Relaxed structures from a DFT study of C2H2 adsorbed on Si-terminated tetragonal MoSi2(112)

They can include metastable forms and reference structures, such as a clean host or a free molecule. Learned potentials proposed many of the starting structures, and made any amorphous part.

A slab (C2H2Mo24Si60), relaxed in rev-vdW-DF2 with the first 48 atoms held:
88
Lattice="12.8556 0 0 -3.222 9.6417 0 0 0 25" pbc="T T F"
Si 3.178 3.18 6
Si 9.606 3.18 6
Si -0.039 6.394 6
Si 6.389 6.394 6
Si 3.172 9.608 6
Si 9.6 9.608 6
Si 5.609 2.397 6.673
Si 12.036 2.397 6.673
Si 2.392 5.611 6.673
Si 8.82 5.611 6.673
Si -0.825 8.825 6.673
Si 5.603 8.825 6.673
Mo 1.581 1.583 7.321
Mo 8.009 1.583 7.321
Mo 4.793 4.797 7.321
Mo 11.22 4.797 7.321
Mo 1.576 8.011 7.321
Mo 8.004 8.011 7.321
Si 3.982 0.769 7.968
Si 10.41 0.769 7.968
Si 0.765 3.983 7.968
Si 7.193 3.983 7.968
Si 3.977 7.197 7.968
Si 10.404 7.197 7.968
Si 3.196 3.199 8.641
Si 9.624 3.199 8.641
Si -0.02 6.413 8.641
Si 6.407 6.413 8.641
Si 3.191 9.627 8.641
Si 9.619 9.627 8.641
Mo 5.597 2.385 9.289
Mo 12.024 2.385 9.289
Mo 2.38 5.599 9.289
Mo 8.808 5.599 9.289
Mo -0.836 8.813 9.289
Mo 5.591 8.813 9.289
Si 1.57 1.571 9.937
Si 7.997 1.571 9.937
Si 4.781 4.785 9.937
Si 11.209 4.785 9.937
Si 1.564 7.999 9.937
Si 7.992 7.999 9.937
Si 4 0.787 10.609
Si 10.428 0.787 10.609
Si 0.784 4.001 10.609
Si 7.212 4.001 10.609
Si 3.995 7.215 10.609
Si 10.423 7.215 10.609
Mo 3.192 3.194 11.253
Mo 9.612 3.199 11.262
Mo -0.037 6.4 11.294
Mo 6.407 6.408 11.261
Mo 3.183 9.619 11.267
Mo 9.611 9.617 11.265
Si 5.613 2.401 11.845
Si 5.608 8.823 11.849
Si 12.029 2.397 11.855
Si 2.394 5.624 11.859
Si 8.833 5.614 11.855
Si -0.813 8.793 11.931
Si 1.589 1.614 12.577
Si 7.998 1.59 12.718
Si 4.795 4.794 12.688
Si 11.212 4.812 12.699
Si 7.999 8.023 12.706
Si 1.552 8.013 12.807
Mo 0.826 3.976 13.14
Mo 4.011 0.825 13.164
Mo 10.442 0.82 13.17
Mo 7.218 4.02 13.168
Mo 4.026 7.236 13.154
Mo 10.422 7.247 13.267
Si 12.738 0.034 13.839
Si 3.185 3.168 13.85
Si 9.573 3.253 13.855
Si 0.226 6.279 13.912
Si 6.325 6.44 13.858
Si 3.153 9.618 13.866
Si 5.652 2.445 14.325
Si 11.913 2.647 14.342
Si 8.618 5.846 14.324
Si 5.548 8.99 14.332
Si 2.615 5.517 14.361
Si -1.054 9.362 14.448
C -1.089 6.607 15.168
C -1.556 7.886 15.458
H -1.435 5.753 15.765
H -2.305 8.02 16.249

A slab (C2H2Mo24Si60), relaxed in rev-vdW-DF2 with the first 48 atoms held:
88
Lattice="12.8556 0 0 -3.222 9.6417 0 0 0 25" pbc="T T F"
Si 3.178 3.18 6
Si 9.606 3.18 6
Si -0.039 6.394 6
Si 6.389 6.394 6
Si 3.172 9.608 6
Si 9.6 9.608 6
Si 5.609 2.397 6.673
Si 12.036 2.397 6.673
Si 2.392 5.611 6.673
Si 8.82 5.611 6.673
Si -0.825 8.825 6.673
Si 5.603 8.825 6.673
Mo 1.581 1.583 7.321
Mo 8.009 1.583 7.321
Mo 4.793 4.797 7.321
Mo 11.22 4.797 7.321
Mo 1.576 8.011 7.321
Mo 8.004 8.011 7.321
Si 3.982 0.769 7.968
Si 10.41 0.769 7.968
Si 0.765 3.983 7.968
Si 7.193 3.983 7.968
Si 3.977 7.197 7.968
Si 10.404 7.197 7.968
Si 3.196 3.199 8.641
Si 9.624 3.199 8.641
Si -0.02 6.413 8.641
Si 6.407 6.413 8.641
Si 3.191 9.627 8.641
Si 9.619 9.627 8.641
Mo 5.597 2.385 9.289
Mo 12.024 2.385 9.289
Mo 2.38 5.599 9.289
Mo 8.808 5.599 9.289
Mo -0.836 8.813 9.289
Mo 5.591 8.813 9.289
Si 1.57 1.571 9.937
Si 7.997 1.571 9.937
Si 4.781 4.785 9.937
Si 11.209 4.785 9.937
Si 1.564 7.999 9.937
Si 7.992 7.999 9.937
Si 4 0.787 10.609
Si 10.428 0.787 10.609
Si 0.784 4.001 10.609
Si 7.212 4.001 10.609
Si 3.995 7.215 10.609
Si 10.423 7.215 10.609
Mo 3.199 3.198 11.259
Mo 9.611 3.191 11.262
Mo -0.022 6.401 11.278
Mo 6.403 6.403 11.268
Mo 3.173 9.624 11.267
Mo 9.601 9.606 11.279
Si 5.617 2.402 11.843
Si 2.385 5.608 11.849
Si -0.798 2.389 11.859
Si 8.855 5.595 11.858
Si 5.61 8.822 11.858
Si -0.871 8.88 11.854
Si 1.615 7.992 12.633
Si 7.998 1.607 12.72
Si 4.789 4.79 12.682
Si 11.197 4.785 12.722
Si 7.991 8.022 12.664
Si 1.521 1.508 12.908
Mo 4.033 0.835 13.176
Mo 10.421 0.808 13.15
Mo 0.817 4.013 13.166
Mo 7.249 4.044 13.202
Mo -2.33 7.214 13.176
Mo 4.003 7.257 13.181
Si 3.183 3.179 13.847
Si 6.268 6.447 13.841
Si 6.353 0.007 13.859
Si 9.605 3.224 13.87
Si -0.022 6.276 13.884
Si 12.681 0.04 13.993
Si 5.626 2.539 14.327
Si 2.554 5.556 14.335
Si 8.519 6.059 14.324
Si -0.326 8.576 14.257
Si 11.968 2.561 14.351
Si 5.462 9.126 14.35
C 10.056 8.344 15.177
C 9.749 6.953 15.362
H -2.064 8.751 15.902
H 10.355 6.406 16.094

A slab (C2H2Mo24Si60), relaxed in rev-vdW-DF2 with the first 48 atoms held:
88
Lattice="12.8556 0 0 -3.222 9.6417 0 0 0 25" pbc="T T F"
Si 3.178 3.18 6
Si 9.606 3.18 6
Si -0.039 6.394 6
Si 6.389 6.394 6
Si 3.172 9.608 6
Si 9.6 9.608 6
Si 5.609 2.397 6.673
Si 12.036 2.397 6.673
Si 2.392 5.611 6.673
Si 8.82 5.611 6.673
Si -0.825 8.825 6.673
Si 5.603 8.825 6.673
Mo 1.581 1.583 7.321
Mo 8.009 1.583 7.321
Mo 4.793 4.797 7.321
Mo 11.22 4.797 7.321
Mo 1.576 8.011 7.321
Mo 8.004 8.011 7.321
Si 3.982 0.769 7.968
Si 10.41 0.769 7.968
Si 0.765 3.983 7.968
Si 7.193 3.983 7.968
Si 3.977 7.197 7.968
Si 10.404 7.197 7.968
Si 3.196 3.199 8.641
Si 9.624 3.199 8.641
Si -0.02 6.413 8.641
Si 6.407 6.413 8.641
Si 3.191 9.627 8.641
Si 9.619 9.627 8.641
Mo 5.597 2.385 9.289
Mo 12.024 2.385 9.289
Mo 2.38 5.599 9.289
Mo 8.808 5.599 9.289
Mo -0.836 8.813 9.289
Mo 5.591 8.813 9.289
Si 1.57 1.571 9.937
Si 7.997 1.571 9.937
Si 4.781 4.785 9.937
Si 11.209 4.785 9.937
Si 1.564 7.999 9.937
Si 7.992 7.999 9.937
Si 4 0.787 10.609
Si 10.428 0.787 10.609
Si 0.784 4.001 10.609
Si 7.212 4.001 10.609
Si 3.995 7.215 10.609
Si 10.423 7.215 10.609
Mo 3.179 3.188 11.263
Mo 9.635 3.205 11.329
Mo -0.024 6.403 11.256
Mo 6.4 6.414 11.279
Mo 3.179 9.615 11.261
Mo 9.607 9.619 11.252
Si 2.392 5.61 11.85
Si -0.825 8.832 11.841
Si 5.605 2.387 11.852
Si 12.022 2.406 11.853
Si 8.835 5.596 11.893
Si 5.603 8.823 11.856
Si -1.614 4.831 12.642
Si 1.584 1.561 12.719
Si 7.979 1.572 12.699
Si 4.779 4.789 12.729
Si 1.572 8.005 12.724
Si 7.995 8.025 12.689
Mo 7.221 4.004 13.14
Mo -2.422 7.252 13.143
Mo 4.019 0.809 13.181
Mo 10.453 0.806 13.177
Mo 0.798 4.021 13.173
Mo 4.012 7.233 13.178
Si 6.378 0.005 13.864
Si 3.169 3.201 13.857
Si -0.065 6.373 13.851
Si 6.352 6.414 13.868
Si 9.629 9.553 13.852
Si 9.46 3.051 14.017
Si -0.561 2.235 14.297
Si 5.589 2.557 14.344
Si 2.406 5.695 14.339
Si -0.706 8.783 14.312
Si 5.536 9.003 14.34
Si 8.647 5.859 14.405
C 9.899 3.86 15.684
C 9.392 5.086 15.949
H 10.569 3.339 16.383
H 9.622 5.63 16.872
